Relaxed structures: K5Ca2P3

In K5Ca2P3, a fraction x of the Ca atoms was replaced by Sr. Every composition used one cell of 10 atoms with 2 of these sites, and the atoms and the lattice relaxed.

K5Ca2P3 (I4/mmm), relaxed in r2SCAN (VASP):
{"group": "I4/mmm", "cell": {"a": 5.133, "c": 23.676}, "sites": [["Ca", "4d", 0, 0.5, 0.25], ["K", "2b", 0, 0, 0.5], ["K", "8g", 0, 0.5, 0.0967], ["P", "2a", 0, 0, 0], ["P", "4e", 0, 0, 0.3105]]}

K5Ca2P3 (I4/mmm), relaxed in PBEsol (SIESTA):
{"group": "I4/mmm", "cell": {"a": 5.099, "c": 23.448}, "sites": [["Ca", "4d", 0, 0.5, 0.25], ["K", "2b", 0, 0, 0.5], ["K", "8g", 0, 0.5, 0.0972], ["P", "2a", 0, 0, 0], ["P", "4e", 0, 0, 0.3105]]}

K5SrCaP3 (I-4m2), relaxed in r2SCAN (VASP):
{"group": "I-4m2", "cell": {"a": 5.229, "c": 23.732}, "sites": [["Ca", "2d", 0, 0.5, 0.75], ["K", "2b", 0, 0, 0.5], ["K", "4f", 0, 0.5, 0.0943], ["K", "4f", 0, 0.5, 0.5958], ["P", "2a", 0, 0, 0], ["P", "4e", 0, 0, 0.3136], ["Sr", "2c", 0, 0.5, 0.25]]}

K5SrCaP3 (I-4m2), relaxed in PBEsol (SIESTA):
{"group": "I-4m2", "cell": {"a": 5.189, "c": 23.531}, "sites": [["Ca", "2d", 0, 0.5, 0.75], ["K", "2b", 0, 0, 0.5], ["K", "4f", 0, 0.5, 0.0947], ["K", "4f", 0, 0.5, 0.5963], ["P", "2a", 0, 0, 0], ["P", "4e", 0, 0, 0.3138], ["Sr", "2c", 0, 0.5, 0.25]]}

K5Sr2P3 (I4/mmm), unstable to distortion according to a learned potential, relaxed in r2SCAN (VASP):
{"group": "I4/mmm", "cell": {"a": 5.316, "c": 23.774}, "sites": [["K", "2b", 0, 0, 0.5], ["K", "8g", 0, 0.5, 0.0936], ["P", "2a", 0, 0, 0], ["P", "4e", 0, 0, 0.3162], ["Sr", "4d", 0, 0.5, 0.25]]}

K5Sr2P3 (I4/mmm), unstable to distortion according to a learned potential, relaxed in PBEsol (SIESTA):
{"group": "I4/mmm", "cell": {"a": 5.271, "c": 23.593}, "sites": [["K", "2b", 0, 0, 0.5], ["K", "8g", 0, 0.5, 0.094], ["P", "2a", 0, 0, 0], ["P", "4e", 0, 0, 0.3165], ["Sr", "4d", 0, 0.5, 0.25]]}
